Relaxed point defects in Al4C2SeS (I-4)

Each is one defect in a periodic cell, named by the atoms that it adds and removes. Nearby atoms may have rearranged, and its site needn't be the most stable one. Unless it was free, the lattice is the bulk crystal's, which may come from another functional.

Mg in place of one Al atom (Al31C16MgS8Se8, atomic moments summing to 0.5 μB), loosely relaxed in r2SCAN:
64
Lattice="-10.1978 0 0 0 -10.1978 0 -5.0989 -5.0989 9.7406" pbc="T T T"
Se -7.638 -2.552 0
Al -4.23 -8.95 1.232
Al -5.945 -6.351 1.224
Al -0.883 -6.312 1.237
Al -9.327 -3.854 1.236
Al -4.229 -3.854 1.242
Al -5.938 -1.252 1.247
Mg -9.317 -8.974 1.279
Al -0.889 -1.274 1.262
S -2.543 -10.193 2.441
C -5.087 -7.65 2.429
S -7.632 -5.097 2.43
S -2.563 -5.083 2.434
C -10.187 -2.556 2.438
C -5.081 -2.559 2.435
S -7.571 -10.264 2.467
C -10.293 -7.531 2.522
Al -8.874 -11.889 3.624
Al -3.792 -11.891 3.633
Al -6.387 -8.527 3.615
Al -8.882 -6.774 3.634
Al -3.804 -6.782 3.633
Al -11.492 -3.41 3.63
Al -6.387 -3.41 3.627
Al -11.525 -8.491 3.664
C -12.736 -12.744 4.871
Se -10.192 -10.197 4.859
Se -5.082 -10.2 4.881
C -7.635 -7.659 4.853
C -2.576 -7.639 4.895
Se -10.198 -5.094 4.868
Se -5.093 -5.095 4.879
C -7.637 -2.559 4.869
Al -11.877 -11.496 6.11
Al -6.778 -11.504 6.102
Al -8.502 -8.901 6.095
Al -3.412 -8.901 6.122
Al -11.879 -6.397 6.109
Al -6.789 -6.404 6.09
Al -8.518 -3.793 6.093
Al -3.398 -3.793 6.11
S -5.089 -12.752 7.308
S -10.18 -12.742 7.293
C -12.739 -10.197 7.304
C -7.639 -10.198 7.292
S -10.193 -7.653 7.294
S -5.105 -7.647 7.303
C -12.725 -5.089 7.301
C -7.675 -5.113 7.271
Al -6.387 -14.424 8.444
Al -11.432 -14.422 8.504
Al -14.026 -11.064 8.51
Al -8.939 -11.054 8.486
Al -11.437 -9.339 8.494
Al -6.34 -9.341 8.49
Al -14.018 -5.984 8.461
Al -8.958 -5.965 8.486
C -5.203 -5.229 9.621
Se -12.708 -12.731 9.721
Se -7.642 -12.746 9.73
C -15.29 -10.193 9.731
C -10.181 -10.193 9.73
Se -7.65 -7.652 9.728
C -10.185 -5.102 9.736

Mg in place of one Al atom (Al63C32MgS16Se16, charge -1), relaxed in r2SCAN:
128
Lattice="0 -10.1978 -9.7406 -10.1978 0 -9.7406 10.1978 0 -9.7406" pbc="T T T"
Al -1.311 -8.456 -25.572
Se -0.001 -10.191 -24.368
Al -3.424 -8.891 -23.097
Al 1.687 -8.898 -23.121
Al -1.701 -6.394 -23.109
S -0.004 -7.649 -21.919
Al -6.36 -9.333 -20.708
Al -1.25 -9.335 -20.721
Al 3.852 -9.338 -20.725
Al -3.858 -5.956 -20.72
Al 1.245 -5.958 -20.727
Al -1.252 -4.234 -20.727
C 5.097 -10.196 -19.48
Se -2.552 -7.647 -19.482
Se 2.547 -7.649 -19.484
C -0.003 -5.099 -19.484
Al -5.962 -6.351 -18.256
Al 0.864 -3.843 -18.252
Al -0.857 -1.267 -18.275
Mg -9.361 -8.961 -18.222
Al -4.247 -8.949 -18.241
Al 0.861 -8.949 -18.242
Al 5.976 -8.95 -18.242
Al 4.242 -6.351 -18.244
Al -0.862 -6.345 -18.242
Al -4.244 -3.848 -18.242
S 2.551 -5.102 -17.05
S 7.654 -10.193 -17.045
C 5.1 -7.651 -17.046
C -5.1 -7.645 -17.045
C -0.001 -7.648 -17.045
C 10.127 -7.532 -16.957
S -2.55 -5.099 -17.046
S 7.62 -5.081 -17.045
C 0.004 -2.551 -17.049
C 5.103 -2.561 -17.046
S 2.622 -0.054 -17.008
Al -6.414 -8.518 -15.863
Al -1.304 -8.512 -15.851
Al -3.8 -6.79 -15.852
Al 1.303 -6.786 -15.851
Al -6.402 -3.408 -15.854
Al -1.295 -3.405 -15.855
Al 3.797 -3.408 -15.852
Al -3.785 -1.678 -15.862
Al 1.318 -1.683 -15.865
Al 3.8 -8.509 -15.848
Al -8.92 -6.773 -15.831
Al 6.395 -6.784 -15.848
C -7.648 -7.644 -14.609
C -2.55 -7.648 -14.61
C 2.548 -7.649 -14.608
C 7.618 -7.642 -14.586
Se -5.095 -5.096 -14.611
Se 0 -5.1 -14.613
Se 5.089 -5.098 -14.61
Se 10.193 -5.077 -14.583
C 2.546 -2.556 -14.608
C 7.64 -2.554 -14.612
C -7.646 -2.549 -14.607
C -2.546 -2.546 -14.612
Se -5.097 -0.001 -14.611
Al -3.423 -8.903 -13.385
Al 1.686 -8.897 -13.364
Al -6.788 -6.401 -13.372
Al -1.681 -6.408 -13.365
Al 3.407 -6.399 -13.364
Al -8.515 -3.796 -13.367
Al -3.403 -3.798 -13.373
Al 1.689 -3.8 -13.372
Al 6.78 -3.801 -13.373
Al -6.787 -1.298 -13.371
Al -1.683 -1.292 -13.379
Al 3.407 -1.303 -13.377
S -0.001 -7.654 -12.174
S -5.1 -7.649 -12.178
S 5.099 -7.649 -12.175
C -7.645 -5.099 -12.176
C -2.546 -5.101 -12.176
C 2.544 -5.094 -12.176
C 7.639 -5.097 -12.172
S -5.094 -2.551 -12.179
S 5.09 -2.553 -12.181
S 10.192 -2.575 -12.203
S 0.002 -2.547 -12.181
C -7.647 -0.004 -12.178
C -2.55 0 -12.175
C 2.547 0 -12.178
C 7.617 -0.008 -12.198
Al -1.26 -9.389 -11.001
Al -3.841 -5.969 -10.976
Al 1.257 -5.968 -10.969
Al -6.344 -4.241 -10.979
Al -1.242 -4.24 -10.983
Al 3.848 -4.241 -10.981
Al -8.973 -0.872 -11.004
Al -3.854 -0.859 -10.981
Al 1.248 -0.863 -10.983
Al 6.339 -0.866 -10.986
Se -2.536 -7.656 -9.75
Se 2.591 -7.618 -9.759
Se -7.64 -2.555 -9.75
C 10.131 -0.107 -9.828
C -5.094 -5.103 -9.741
C -0.001 -5.093 -9.74
C 5.099 -5.091 -9.739
Se -2.55 -2.551 -9.747
Se 7.622 -2.569 -9.744
Se 2.55 -2.546 -9.74
C -5.099 -0.006 -9.737
C -0.001 -0.001 -9.739
Al -0.861 -6.33 -8.476
Al -4.237 -3.855 -8.497
Al 0.862 -3.856 -8.494
Al -0.863 -1.255 -8.503
Al -5.959 -1.249 -8.483
Al 4.241 -1.247 -8.5
S 2.556 -5.089 -7.301
C -0.003 -2.551 -7.302
C 5.1 -2.545 -7.301
S -2.55 -0.003 -7.307
S 2.547 0.001 -7.305
Al -1.307 -3.417 -6.108
Al -3.803 -1.695 -6.112
Al 1.299 -1.692 -6.106
Se -5.1 -0.001 -4.873
Se -0.004 -0.002 -4.869
Al -1.701 -1.308 -3.633
